Relaxed structures from a DFT study of Cu substituting for Sc at the Σ11 (113)[1-10] symmetric tilt grain boundary in L12 Al3Sc

They can include metastable forms and reference structures, such as a clean host or a free molecule. Learned potentials proposed many of the starting structures, and made any amorphous part.

A periodic cell (Al132CuSc43), relaxed in r2SCAN with the first 24 atoms held:
176
Lattice="11.5587 0 0 -2.8897 9.5839 0 0 0 27.6791" pbc="T T T"
Al 4.335 4.705 0
Al 10.114 4.705 0
Sc 1.445 4.833 0
Sc 7.224 4.833 0
Al 0.033 9.565 0
Al 2.856 9.565 0
Al 5.812 9.565 0
Al 8.636 9.565 0
Al -0.01 2.573 1.354
Al 2.9 2.573 1.354
Al 5.769 2.573 1.354
Al 8.679 2.573 1.354
Al 1.445 7.404 1.386
Al 7.224 7.404 1.386
Sc -1.445 7.397 1.471
Sc 4.335 7.397 1.471
Sc -1.445 7.397 26.208
Sc 4.335 7.397 26.208
Al -0.01 2.573 26.325
Al 2.9 2.573 26.325
Al 5.769 2.573 26.325
Al 8.679 2.573 26.325
Al 1.445 7.404 26.293
Al 7.224 7.404 26.293
Sc 4.327 0.412 2.618
Sc 10.106 0.41 2.619
Al 1.438 0.463 2.563
Al 7.218 0.462 2.56
Al 0.002 5.189 2.555
Al 2.877 5.191 2.559
Al 5.782 5.189 2.561
Al 8.656 5.188 2.555
Sc 1.435 3.045 3.833
Al 4.324 3.049 3.817
Sc 7.216 3.041 3.842
Al 10.107 3.046 3.811
Al -0.008 7.842 3.854
Al 2.878 7.843 3.855
Al 5.772 7.841 3.856
Al 8.659 7.841 3.853
Sc -1.458 5.655 5.045
Al -0.009 0.87 5.073
Al 2.87 0.872 5.075
Al 5.764 0.869 5.072
Al 8.655 0.866 5.074
Al 1.433 5.662 5.055
Sc 4.321 5.663 5.059
Al 7.21 5.664 5.053
Al -0.017 3.487 6.311
Al 2.869 3.49 6.307
Al 5.758 3.492 6.31
Al 8.655 3.487 6.312
Al -1.46 8.271 6.316
Sc 1.43 8.276 6.307
Al 4.318 8.277 6.333
Sc 7.206 8.275 6.306
Al 4.32 1.306 7.537
Sc 7.2 1.312 7.516
Al 10.079 1.298 7.549
Al -0.021 6.096 7.534
Al 2.869 6.099 7.545
Al 5.761 6.097 7.545
Al 8.652 6.093 7.535
Sc 1.418 1.299 7.551
Al 1.419 3.92 8.788
Sc 4.308 3.928 8.792
Al 7.193 3.894 8.801
Sc 10.083 3.922 8.81
Al -0.006 8.712 8.774
Al 2.904 8.724 8.842
Al 5.71 8.711 8.848
Al 8.636 8.704 8.775
Al -0.038 1.735 9.998
Al 5.774 1.672 10.024
Al 8.592 1.664 10.017
Al 2.861 1.753 9.99
Al -1.463 6.542 10.035
Sc 1.411 6.538 9.992
Sc 7.226 6.503 9.99
Al 4.314 6.616 10.044
Sc -1.455 9.179 11.219
Al -0.022 4.4 11.293
Al 2.858 4.436 11.264
Al 5.751 4.412 11.275
Al 8.636 4.388 11.294
Al 7.21 9.105 11.257
Al 1.504 9.151 11.259
Cu 4.758 9.405 11.772
Al 1.393 2.187 12.444
Al 7.141 2.188 12.436
Sc 10.062 2.191 12.383
Sc 4.252 2.256 12.37
Al 2.94 7.129 12.408
Al 5.752 7.068 12.435
Al 0.007 7.038 12.474
Al 8.658 7.023 12.475
Al 0.058 0.024 13.835
Al 2.871 0.026 13.819
Al 5.842 0.018 13.791
Sc 1.453 4.768 13.823
Sc 7.227 4.763 13.833
Al -1.439 4.885 13.835
Al 4.338 4.938 13.813
Al 8.721 0.031 13.959
Al 2.917 7.04 15.137
Al 1.505 2.191 15.213
Al 7.289 2.188 15.208
Al 0.008 7.027 15.168
Al 5.795 7.03 15.169
Al 8.701 7.024 15.177
Sc 4.397 2.196 15.291
Sc 10.178 2.203 15.32
Al 0.045 4.412 16.384
Al 2.914 4.41 16.369
Al 5.816 4.409 16.378
Al 8.694 4.407 16.381
Al 1.468 9.139 16.386
Al 7.259 9.132 16.418
Sc 4.354 9.184 16.449
Sc -1.42 9.184 16.456
Al -1.418 6.548 17.646
Al 4.359 6.551 17.629
Al 0.04 1.754 17.693
Al 2.918 1.754 17.677
Al 5.809 1.753 17.683
Al 8.696 1.751 17.689
Sc 7.248 6.547 17.663
Sc 1.471 6.555 17.652
Al 1.472 3.934 18.879
Sc 4.361 3.94 18.862
Al 7.249 3.93 18.882
Sc 10.139 3.935 18.871
Al 0.027 8.72 18.9
Al 2.909 8.719 18.899
Al 5.802 8.717 18.904
Al 8.69 8.717 18.907
Sc 1.468 1.314 20.139
Al 4.356 1.323 20.145
Sc 7.245 1.314 20.139
Al 0.02 6.102 20.134
Al 2.909 6.103 20.133
Al 5.797 6.102 20.136
Al 8.69 6.101 20.138
Al 10.136 1.321 20.15
Al 0.016 3.499 21.368
Al 2.909 3.5 21.366
Al 5.794 3.499 21.367
Al 8.688 3.498 21.369
Al -1.428 8.278 21.362
Sc 1.46 8.285 21.368
Al 4.35 8.277 21.36
Sc 7.239 8.283 21.37
Al 0.016 0.878 22.607
Al 2.901 0.879 22.607
Al 5.795 0.879 22.605
Al 8.679 0.879 22.607
Sc -1.431 5.664 22.634
Al 1.458 5.67 22.624
Sc 4.347 5.664 22.633
Al 7.237 5.669 22.625
Sc 7.232 3.05 23.84
Sc 1.453 3.05 23.84
Al 0.011 7.847 23.824
Al 2.896 7.845 23.823
Al 5.79 7.846 23.825
Al 8.676 7.845 23.824
Al 4.343 3.052 23.866
Al 10.122 3.051 23.866
Sc 4.341 0.413 25.061
Sc 10.12 0.412 25.061
Al 1.451 0.467 25.12
Al 7.23 0.467 25.12
Al 0.014 5.191 25.123
Al 2.887 5.191 25.122
Al 5.792 5.19 25.123
Al 8.666 5.191 25.123

A periodic cell (Al132CuSc43), relaxed in r2SCAN with the first 24 atoms held:
176
Lattice="11.5587 0 0 -2.8897 9.5839 0 0 0 27.6791" pbc="T T T"
Al 4.335 4.705 0
Al 10.114 4.705 0
Sc 1.445 4.833 0
Sc 7.224 4.833 0
Al 0.033 9.565 0
Al 2.856 9.565 0
Al 5.812 9.565 0
Al 8.636 9.565 0
Al -0.01 2.573 1.354
Al 2.9 2.573 1.354
Al 5.769 2.573 1.354
Al 8.679 2.573 1.354
Al 1.445 7.404 1.386
Al 7.224 7.404 1.386
Sc -1.445 7.397 1.471
Sc 4.335 7.397 1.471
Sc -1.445 7.397 26.208
Sc 4.335 7.397 26.208
Al -0.01 2.573 26.325
Al 2.9 2.573 26.325
Al 5.769 2.573 26.325
Al 8.679 2.573 26.325
Al 1.445 7.404 26.293
Al 7.224 7.404 26.293
Sc 4.334 0.412 2.61
Sc 10.114 0.409 2.618
Al 1.446 0.466 2.557
Al 7.223 0.468 2.563
Al 0.009 5.189 2.551
Al 2.883 5.191 2.553
Al 5.789 5.19 2.554
Al 8.661 5.19 2.553
Sc 1.447 3.048 3.834
Al 4.338 3.047 3.812
Al 10.113 3.05 3.809
Sc 7.224 3.055 3.85
Al 0.006 7.845 3.854
Al 2.886 7.845 3.857
Al 5.779 7.842 3.852
Al 8.669 7.842 3.851
Sc -1.443 5.662 5.03
Sc 4.337 5.659 5.034
Al 0.006 0.877 5.067
Al 2.891 0.873 5.068
Al 5.779 0.876 5.069
Al 8.663 0.879 5.069
Al 1.447 5.667 5.054
Al 7.226 5.676 5.06
Al -0.002 3.496 6.297
Al 2.895 3.497 6.299
Al 5.778 3.504 6.317
Al 8.675 3.503 6.314
Al -1.454 8.27 6.319
Sc 1.445 8.273 6.327
Al 4.346 8.269 6.318
Sc 7.225 8.289 6.285
Sc 1.445 1.316 7.528
Al 4.339 1.314 7.525
Sc 7.226 1.314 7.524
Al 10.111 1.3 7.525
Al -0.018 6.088 7.537
Al 2.909 6.094 7.537
Al 5.822 6.112 7.586
Al 8.633 6.106 7.583
Al 1.445 3.928 8.785
Sc 4.319 3.92 8.787
Sc 10.132 3.896 8.786
Al 7.227 4.022 8.821
Al 8.629 8.644 8.791
Al -0.012 8.71 8.774
Al 2.905 8.713 8.775
Al 5.819 8.651 8.789
Al 0.004 1.718 9.979
Al 2.887 1.744 9.979
Al 8.659 1.745 9.975
Al 5.79 1.767 9.972
Al -1.548 6.533 10.018
Sc 1.444 6.541 9.995
Al 4.435 6.547 10.021
Cu 7.226 6.39 10.658
Al 7.223 9.033 11.222
Sc -1.428 9.189 11.224
Sc 4.318 9.212 11.221
Al -0.007 4.402 11.264
Al 2.896 4.411 11.265
Al 5.788 4.409 11.274
Al 8.663 4.399 11.273
Al 1.446 9.12 11.266
Al 1.446 2.184 12.437
Sc 4.335 2.19 12.36
Sc 10.117 2.17 12.357
Al 7.229 2.198 12.451
Al -0.012 7.009 12.46
Al 2.901 7.016 12.459
Al 5.732 7.038 12.532
Al 8.716 7.03 12.534
Al 0.039 0.027 13.836
Al 2.856 0.024 13.833
Al 5.808 0.022 13.835
Al 8.628 0.023 13.833
Sc 1.444 4.761 13.805
Al -1.45 4.87 13.837
Al 4.337 4.881 13.836
Sc 7.223 4.753 13.863
Al 1.44 2.187 15.216
Al 7.215 2.185 15.228
Al -0.012 7.013 15.179
Al 2.894 7.017 15.178
Al 5.77 7.009 15.214
Al 8.676 7.005 15.217
Sc 4.329 2.193 15.307
Sc 10.106 2.186 15.301
Al 0.006 4.398 16.383
Al 2.875 4.402 16.385
Al 5.784 4.394 16.398
Al 8.66 4.393 16.398
Al 1.441 9.121 16.39
Al 7.222 9.122 16.399
Sc -1.446 9.177 16.45
Sc 4.329 9.177 16.451
Al -1.444 6.538 17.649
Al 4.329 6.539 17.649
Al 0 1.747 17.686
Al 2.882 1.746 17.687
Al 5.777 1.744 17.69
Al 8.664 1.744 17.691
Sc 1.442 6.541 17.673
Sc 7.221 6.539 17.679
Al 1.442 3.923 18.885
Sc 4.33 3.927 18.88
Al 7.221 3.921 18.892
Sc 10.113 3.928 18.881
Al -0.001 8.713 18.904
Al 2.883 8.714 18.904
Al 5.779 8.714 18.908
Al 8.664 8.715 18.907
Sc 1.443 1.31 20.142
Sc 7.222 1.308 20.145
Al -0.003 6.095 20.142
Al 2.887 6.094 20.143
Al 5.775 6.094 20.145
Al 8.668 6.094 20.145
Al 4.332 1.316 20.152
Al 10.112 1.316 20.152
Al -0.003 3.493 21.374
Al 2.889 3.492 21.374
Al 5.776 3.493 21.374
Al 8.669 3.492 21.375
Al -1.447 8.273 21.364
Sc 1.442 8.279 21.372
Al 4.332 8.273 21.365
Sc 7.221 8.279 21.373
Al 0.002 0.875 22.61
Al 2.885 0.875 22.61
Al 5.781 0.874 22.61
Al 8.665 0.875 22.611
Sc -1.446 5.66 22.637
Al 1.443 5.666 22.629
Sc 4.332 5.66 22.638
Al 7.223 5.665 22.63
Sc 1.444 3.047 23.844
Sc 7.223 3.047 23.844
Al 0.002 7.843 23.826
Al 2.886 7.843 23.826
Al 5.78 7.844 23.826
Al 8.666 7.843 23.827
Al 4.333 3.049 23.869
Al 10.113 3.049 23.87
Sc 4.334 0.411 25.063
Sc 10.113 0.412 25.063
Al 1.444 0.466 25.122
Al 7.224 0.467 25.122
Al 0.008 5.19 25.124
Al 2.88 5.19 25.126
Al 5.786 5.188 25.126
Al 8.66 5.19 25.126

A periodic cell (Al132CuSc43), relaxed in r2SCAN with the first 24 atoms held:
176
Lattice="11.5587 0 0 -2.8897 9.5839 0 0 0 27.6791" pbc="T T T"
Al 4.335 4.705 0
Al 10.114 4.705 0
Sc 1.445 4.833 0
Sc 7.224 4.833 0
Al 0.033 9.565 0
Al 2.856 9.565 0
Al 5.812 9.565 0
Al 8.636 9.565 0
Al -0.01 2.573 1.354
Al 2.9 2.573 1.354
Al 5.769 2.573 1.354
Al 8.679 2.573 1.354
Al 1.445 7.404 1.386
Al 7.224 7.404 1.386
Sc -1.445 7.397 1.471
Sc 4.335 7.397 1.471
Sc -1.445 7.397 26.208
Sc 4.335 7.397 26.208
Al -0.01 2.573 26.325
Al 2.9 2.573 26.325
Al 5.769 2.573 26.325
Al 8.679 2.573 26.325
Al 1.445 7.404 26.293
Al 7.224 7.404 26.293
Sc 4.334 0.411 2.615
Sc 10.114 0.413 2.615
Al 1.445 0.466 2.557
Al 7.225 0.466 2.557
Al 0.008 5.19 2.554
Al 2.883 5.19 2.553
Al 5.789 5.19 2.552
Al 8.662 5.19 2.554
Sc 1.446 3.047 3.832
Al 4.336 3.049 3.809
Sc 7.226 3.049 3.835
Al 10.116 3.051 3.811
Al 0.002 7.843 3.853
Al 2.887 7.844 3.853
Al 5.783 7.845 3.851
Al 8.666 7.844 3.853
Sc -1.443 5.662 5.044
Al 1.446 5.665 5.049
Sc 4.337 5.66 5.039
Al 0.003 0.877 5.069
Al 2.887 0.876 5.068
Al 5.782 0.875 5.066
Al 8.667 0.876 5.067
Al 7.226 5.668 5.05
Al 0.001 3.494 6.306
Al 2.891 3.494 6.301
Al 5.782 3.494 6.301
Al 8.673 3.494 6.306
Al -1.446 8.276 6.314
Sc 1.445 8.277 6.307
Al 4.336 8.275 6.31
Sc 7.223 8.283 6.303
Sc 1.447 1.315 7.54
Al 4.336 1.318 7.519
Sc 7.226 1.31 7.53
Al 10.116 1.319 7.527
Al -0.004 6.092 7.539
Al 2.893 6.094 7.533
Al 5.779 6.099 7.532
Al 8.671 6.096 7.539
Al 1.451 3.925 8.805
Sc 4.341 3.933 8.783
Al 7.227 3.926 8.79
Sc 10.119 3.93 8.811
Al 0.001 8.719 8.767
Al 2.888 8.717 8.768
Al 5.78 8.715 8.767
Al 8.662 8.716 8.768
Al 0.009 1.748 9.986
Al 5.785 1.75 9.978
Al 8.669 1.746 9.985
Al 2.9 1.753 9.982
Al 4.322 6.537 10.033
Sc 7.218 6.542 10.007
Sc 1.44 6.553 9.984
Al -1.444 6.535 10.05
Sc -1.45 9.18 11.208
Sc 4.331 9.184 11.217
Al 0.044 4.428 11.348
Al 2.863 4.415 11.335
Al 5.777 4.394 11.273
Al 8.652 4.402 11.294
Al 1.441 9.115 11.281
Al 7.214 9.123 11.273
Al 1.513 2.156 12.42
Sc 4.368 2.17 12.363
Sc 10.122 2.18 12.362
Al 7.231 2.19 12.454
Al 0.013 6.997 12.496
Al 2.858 6.98 12.491
Al 5.739 7.008 12.489
Al 8.654 7.029 12.479
Al 2.856 0.023 13.838
Al 8.625 0.017 13.837
Cu 0.422 3.768 13.839
Sc 7.16 4.768 13.838
Al 4.176 4.862 13.836
Al 9.991 4.997 13.838
Al -2.841 9.574 13.839
Al 2.927 9.576 13.839
Al 7.219 2.189 15.221
Al 0.009 6.996 15.182
Al 2.856 6.982 15.185
Al 5.736 7.008 15.186
Al 8.651 7.029 15.197
Al 1.501 2.153 15.258
Sc 4.357 2.17 15.314
Sc 10.11 2.181 15.313
Al 0.039 4.427 16.329
Al 2.856 4.416 16.34
Al 5.774 4.394 16.402
Al 8.647 4.403 16.384
Al 1.437 9.113 16.395
Al 7.211 9.122 16.402
Sc -1.455 9.18 16.47
Sc 4.327 9.184 16.46
Al -1.447 6.535 17.627
Al 4.318 6.538 17.644
Al 0.002 1.748 17.69
Al 5.779 1.75 17.698
Al 8.664 1.746 17.693
Al 2.896 1.752 17.696
Sc 7.215 6.542 17.669
Sc 1.437 6.552 17.693
Al 1.447 3.925 18.872
Sc 4.336 3.933 18.893
Al 7.223 3.926 18.888
Sc 10.116 3.929 18.867
Al -0.003 8.717 18.909
Al 2.884 8.717 18.909
Al 5.776 8.714 18.909
Al 8.658 8.716 18.91
Sc 1.444 1.315 20.137
Sc 7.223 1.311 20.147
Al -0.007 6.091 20.138
Al 2.89 6.093 20.145
Al 5.775 6.099 20.145
Al 8.667 6.096 20.139
Al 4.333 1.318 20.159
Al 10.113 1.32 20.152
Al -0.002 3.494 21.371
Al 2.888 3.494 21.376
Al 5.779 3.495 21.377
Al 8.67 3.494 21.372
Al -1.449 8.275 21.363
Sc 1.442 8.276 21.371
Al 4.333 8.274 21.367
Sc 7.22 8.282 21.376
Al 0.001 0.877 22.609
Al 2.886 0.876 22.61
Al 5.781 0.875 22.612
Al 8.666 0.877 22.612
Sc -1.446 5.662 22.634
Al 1.443 5.664 22.629
Sc 4.334 5.66 22.639
Al 7.224 5.667 22.628
Sc 1.444 3.047 23.846
Sc 7.223 3.049 23.843
Al 0.001 7.844 23.825
Al 2.887 7.844 23.826
Al 5.781 7.846 23.826
Al 8.666 7.844 23.826
Al 4.333 3.049 23.869
Al 10.113 3.05 23.867
Sc 4.334 0.411 25.063
Sc 10.114 0.412 25.064
Al 1.444 0.466 25.123
Al 7.224 0.467 25.122
Al 0.007 5.189 25.125
Al 2.88 5.19 25.126
Al 5.787 5.189 25.126
Al 8.659 5.191 25.125

A periodic cell (Al132CuSc43), relaxed in r2SCAN with the first 24 atoms held:
176
Lattice="11.5587 0 0 -2.8897 9.5839 0 0 0 27.6791" pbc="T T T"
Al 4.335 4.705 0
Al 10.114 4.705 0
Sc 1.445 4.833 0
Sc 7.224 4.833 0
Al 0.033 9.565 0
Al 2.856 9.565 0
Al 5.812 9.565 0
Al 8.636 9.565 0
Al -0.01 2.573 1.354
Al 2.9 2.573 1.354
Al 5.769 2.573 1.354
Al 8.679 2.573 1.354
Al 1.445 7.404 1.386
Al 7.224 7.404 1.386
Sc -1.445 7.397 1.471
Sc 4.335 7.397 1.471
Sc -1.445 7.397 26.208
Sc 4.335 7.397 26.208
Al -0.01 2.573 26.325
Al 2.9 2.573 26.325
Al 5.769 2.573 26.325
Al 8.679 2.573 26.325
Al 1.445 7.404 26.293
Al 7.224 7.404 26.293
Sc 4.335 0.409 2.62
Sc 10.113 0.411 2.623
Al 1.445 0.463 2.566
Al 7.224 0.463 2.568
Al 0.009 5.188 2.559
Al 2.884 5.189 2.56
Al 5.787 5.188 2.561
Al 8.661 5.189 2.559
Sc 1.445 3.044 3.844
Al 4.335 3.043 3.818
Sc 7.226 3.044 3.845
Al 10.114 3.044 3.82
Al 0.003 7.841 3.858
Al 2.888 7.84 3.861
Al 5.782 7.841 3.86
Al 8.666 7.842 3.858
Sc -1.445 5.655 5.045
Al 0.001 0.872 5.08
Al 2.885 0.869 5.079
Al 5.785 0.869 5.08
Al 8.667 0.872 5.082
Al 1.444 5.661 5.062
Sc 4.336 5.652 5.056
Al 7.227 5.662 5.062
Al -0.006 3.482 6.323
Al 2.889 3.479 6.319
Al 5.781 3.482 6.321
Al 8.674 3.484 6.325
Al -1.444 8.268 6.321
Sc 1.444 8.277 6.323
Al 4.336 8.274 6.32
Sc 7.225 8.275 6.32
Al -0.008 6.082 7.545
Al 2.892 6.087 7.545
Sc 1.45 1.297 7.555
Al 4.334 1.31 7.568
Sc 7.219 1.305 7.557
Al 10.114 1.308 7.557
Al 5.781 6.091 7.551
Al 8.675 6.086 7.55
Al 1.459 3.899 8.815
Sc 4.334 3.938 8.795
Al 7.211 3.913 8.823
Sc 10.114 3.91 8.848
Al 0.003 8.698 8.782
Al 2.888 8.7 8.782
Al 5.781 8.709 8.78
Al 8.669 8.706 8.782
Al 0.031 1.739 10.026
Al 8.64 1.742 10.027
Al -1.447 6.517 10.046
Sc 1.452 6.503 9.998
Sc 7.22 6.539 10.015
Al 2.92 1.746 10.053
Al 5.742 1.748 10.057
Al 4.338 6.509 10.053
Al 1.446 9.029 11.233
Sc -1.456 9.148 11.22
Sc 4.348 9.146 11.217
Al 0.046 4.363 11.308
Al 8.626 4.379 11.311
Al 7.224 9.138 11.288
Al 2.954 4.31 11.369
Al 5.721 4.329 11.369
Cu 4.32 1.629 12.245
Sc 10.112 2.194 12.4
Al 1.65 2.167 12.533
Al 7.011 2.174 12.533
Al -0.003 6.994 12.477
Al 2.894 7.005 12.479
Al 5.779 7.018 12.489
Al 8.672 7.005 12.486
Al 0.045 0.042 13.834
Al 8.619 0.046 13.835
Al -1.446 4.869 13.833
Al 4.336 4.992 13.829
Al -0.029 9.543 13.801
Al 2.914 9.554 13.801
Sc 1.428 4.787 13.851
Sc 7.241 4.795 13.855
Sc 4.329 2.244 15.048
Al 1.412 2.205 15.224
Al 7.249 2.205 15.22
Al -0.022 7.011 15.188
Al 2.9 7.038 15.186
Al 8.682 7.028 15.188
Al 5.768 7.054 15.185
Sc 10.11 2.187 15.325
Al 2.891 4.404 16.35
Al 5.77 4.402 16.348
Al 1.441 9.178 16.325
Al 0.006 4.406 16.39
Al 8.663 4.407 16.391
Al 7.223 9.13 16.404
Sc -1.447 9.184 16.442
Sc 4.331 9.197 16.448
Al 2.906 1.769 17.617
Al 5.756 1.773 17.617
Al -1.444 6.556 17.646
Sc 1.446 6.564 17.646
Al 4.33 6.554 17.628
Al 0.007 1.754 17.687
Al 8.658 1.756 17.688
Sc 7.218 6.545 17.658
Al 1.447 3.935 18.864
Sc 4.333 3.948 18.856
Al 7.218 3.932 18.87
Sc 10.112 3.935 18.867
Al 0.002 8.734 18.881
Al 2.88 8.736 18.88
Al 5.779 8.723 18.897
Al 8.666 8.721 18.898
Sc 1.451 1.323 20.122
Al 4.333 1.33 20.115
Sc 7.215 1.322 20.122
Al 10.113 1.323 20.146
Al -0.001 6.108 20.126
Al 2.887 6.108 20.123
Al 5.775 6.106 20.128
Al 8.669 6.106 20.132
Al 0 3.502 21.361
Al 2.891 3.502 21.356
Al 5.776 3.501 21.358
Al 8.667 3.5 21.364
Al -1.445 8.284 21.352
Sc 1.443 8.293 21.353
Al 4.331 8.284 21.352
Sc 7.222 8.286 21.366
Al 0.004 0.881 22.599
Al 2.887 0.883 22.596
Al 5.782 0.882 22.597
Al 8.664 0.882 22.6
Sc -1.446 5.667 22.628
Al 1.444 5.675 22.616
Sc 4.333 5.667 22.623
Al 7.223 5.672 22.621
Sc 1.445 3.053 23.835
Sc 7.223 3.051 23.837
Al 0.002 7.85 23.817
Al 2.887 7.848 23.817
Al 5.78 7.849 23.82
Al 8.667 7.849 23.82
Al 4.334 3.054 23.86
Al 10.113 3.052 23.862
Sc 4.335 0.415 25.056
Sc 10.114 0.414 25.058
Al 1.445 0.468 25.116
Al 7.224 0.468 25.115
Al 0.008 5.192 25.119
Al 2.881 5.194 25.118
Al 5.786 5.191 25.119
Al 8.66 5.193 25.12

A slab (Al132CuSc43), relaxed in r2SCAN with the first 24 atoms held:
176
Lattice="11.5587 0 0 -2.8897 9.5839 0 0 0 39.16" pbc="T T F"
Sc -1.445 7.403 18.724
Sc 4.334 7.403 18.724
Al -0.007 2.579 18.839
Al 2.896 2.579 18.839
Al 5.773 2.579 18.839
Al 8.675 2.579 18.839
Al 1.444 7.412 18.81
Al 7.224 7.412 18.81
Al 4.334 4.71 20.189
Al 10.114 4.71 20.189
Sc 1.444 4.84 20.193
Sc 7.224 4.84 20.193
Al 0.034 9.574 20.193
Al 2.855 9.574 20.193
Al 5.814 9.574 20.193
Al 8.635 9.574 20.193
Al -0.008 2.581 21.546
Al 2.897 2.581 21.546
Al 5.772 2.581 21.546
Al 8.677 2.581 21.546
Al 1.444 7.412 21.581
Al 7.224 7.412 21.581
Sc -1.445 7.401 21.663
Sc 4.334 7.401 21.663
Sc 1.446 4.728 6.497
Sc 7.226 4.728 6.497
Al -1.443 4.983 6.549
Al 4.336 4.983 6.549
Al 0.082 9.556 6.591
Al 2.809 9.557 6.59
Al 5.862 9.555 6.591
Al 8.589 9.557 6.59
Al 1.446 2.104 7.559
Al 7.225 2.104 7.559
Al 0.027 6.992 7.623
Al 2.866 6.991 7.622
Al 5.806 6.992 7.623
Al 8.645 6.991 7.622
Sc 4.336 2.245 7.659
Sc 10.115 2.244 7.659
Al 0 4.364 8.936
Al 2.891 4.364 8.937
Al 5.779 4.364 8.936
Al 8.671 4.364 8.937
Sc -1.444 9.122 8.988
Sc 4.336 9.121 8.988
Al 1.446 9.154 8.992
Al 7.225 9.154 8.992
Al 2.878 1.759 10.149
Al 8.658 1.758 10.149
Al -1.444 6.513 10.123
Al 4.336 6.513 10.123
Al 0.013 1.759 10.151
Al 5.793 1.759 10.15
Sc 1.446 6.52 10.216
Sc 7.225 6.519 10.217
Al 1.446 3.928 11.433
Sc 4.336 3.928 11.42
Al 7.225 3.928 11.433
Sc 10.115 3.928 11.42
Al -0.004 8.705 11.429
Al 2.897 8.705 11.428
Al 5.775 8.705 11.429
Al 8.676 8.705 11.429
Sc 1.446 1.318 12.644
Al 4.335 1.313 12.64
Sc 7.225 1.318 12.644
Al 10.115 1.313 12.64
Al -0.005 6.099 12.666
Al 2.897 6.099 12.666
Al 5.774 6.099 12.666
Al 8.676 6.099 12.666
Al -0.003 3.491 13.894
Al 2.894 3.491 13.894
Al 5.776 3.491 13.894
Al 8.674 3.491 13.894
Al -1.444 8.283 13.896
Sc 1.445 8.287 13.885
Al 4.335 8.283 13.896
Sc 7.224 8.287 13.885
Al 0.002 0.883 15.119
Al 2.887 0.883 15.119
Al 5.781 0.883 15.119
Al 8.667 0.883 15.119
Al 1.445 5.669 15.141
Al 7.225 5.669 15.141
Sc -1.444 5.663 15.163
Sc 4.335 5.663 15.162
Al 0.003 7.85 16.343
Al 2.887 7.85 16.342
Al 5.782 7.85 16.343
Al 8.667 7.851 16.343
Sc 1.445 3.052 16.358
Al 4.335 3.052 16.385
Sc 7.225 3.052 16.357
Al 10.114 3.052 16.386
Sc 4.334 0.418 17.576
Sc 10.113 0.418 17.576
Al 1.445 0.471 17.634
Al 7.224 0.47 17.633
Al 0.01 5.196 17.64
Al 2.88 5.196 17.641
Al 5.789 5.195 17.64
Al 8.659 5.196 17.641
Al 0.009 5.198 22.747
Al 2.879 5.198 22.745
Al 5.789 5.197 22.745
Al 8.659 5.198 22.745
Sc 4.335 0.418 22.803
Sc 10.114 0.419 22.805
Al 1.444 0.471 22.75
Al 7.225 0.471 22.752
Sc 1.443 3.053 24.022
Al 4.334 3.054 24.002
Sc 7.225 3.053 24.022
Al 10.114 3.054 24.008
Al 2.889 7.854 24.05
Al 5.781 7.855 24.049
Al 8.666 7.854 24.049
Al 0.001 7.855 24.051
Sc -1.444 5.671 25.235
Al 1.442 5.675 25.231
Sc 4.334 5.668 25.232
Al 7.227 5.674 25.23
Al 0 0.881 25.258
Al 2.885 0.878 25.257
Al 5.784 0.878 25.256
Al 8.668 0.882 25.258
Al -0.002 3.498 26.496
Al 2.88 3.497 26.483
Al 5.787 3.496 26.482
Al 8.672 3.496 26.495
Al -1.443 8.279 26.522
Sc 1.444 8.292 26.515
Al 4.334 8.282 26.516
Sc 7.225 8.294 26.513
Sc 1.439 1.321 27.716
Al 4.333 1.32 27.707
Sc 7.23 1.32 27.719
Al 10.115 1.326 27.725
Al 0.007 6.091 27.733
Al 2.878 6.092 27.721
Al 5.787 6.092 27.718
Al 8.668 6.089 27.728
Sc 4.333 3.914 28.903
Al 1.444 3.911 29.035
Al 7.224 3.9 29.032
Sc 10.114 3.909 28.978
Al 0.01 8.741 29.008
Al 2.874 8.74 29.007
Al 5.797 8.73 28.995
Al 8.656 8.733 29
Al 2.868 1.747 30.171
Al 5.795 1.744 30.178
Al 0.016 1.758 30.226
Al 8.654 1.751 30.228
Al -1.436 6.548 30.172
Sc 1.447 6.531 30.19
Al 4.327 6.523 30.165
Sc 7.222 6.496 30.18
Al 5.748 4.34 31.518
Al 2.922 4.369 31.518
Sc -1.472 9.197 31.473
Sc 4.364 9.178 31.459
Al 8.636 4.341 31.585
Al 0.028 4.368 31.588
Al 7.224 9.048 31.589
Al 1.446 9.226 31.68
Cu 4.32 2.306 32.053
Al 1.528 2.302 32.606
Al 7.145 2.274 32.612
Al 5.672 6.904 32.563
Al 8.767 6.922 32.566
Al -0.071 7 32.584
Al 2.971 6.981 32.576
Sc 10.119 2.078 32.672
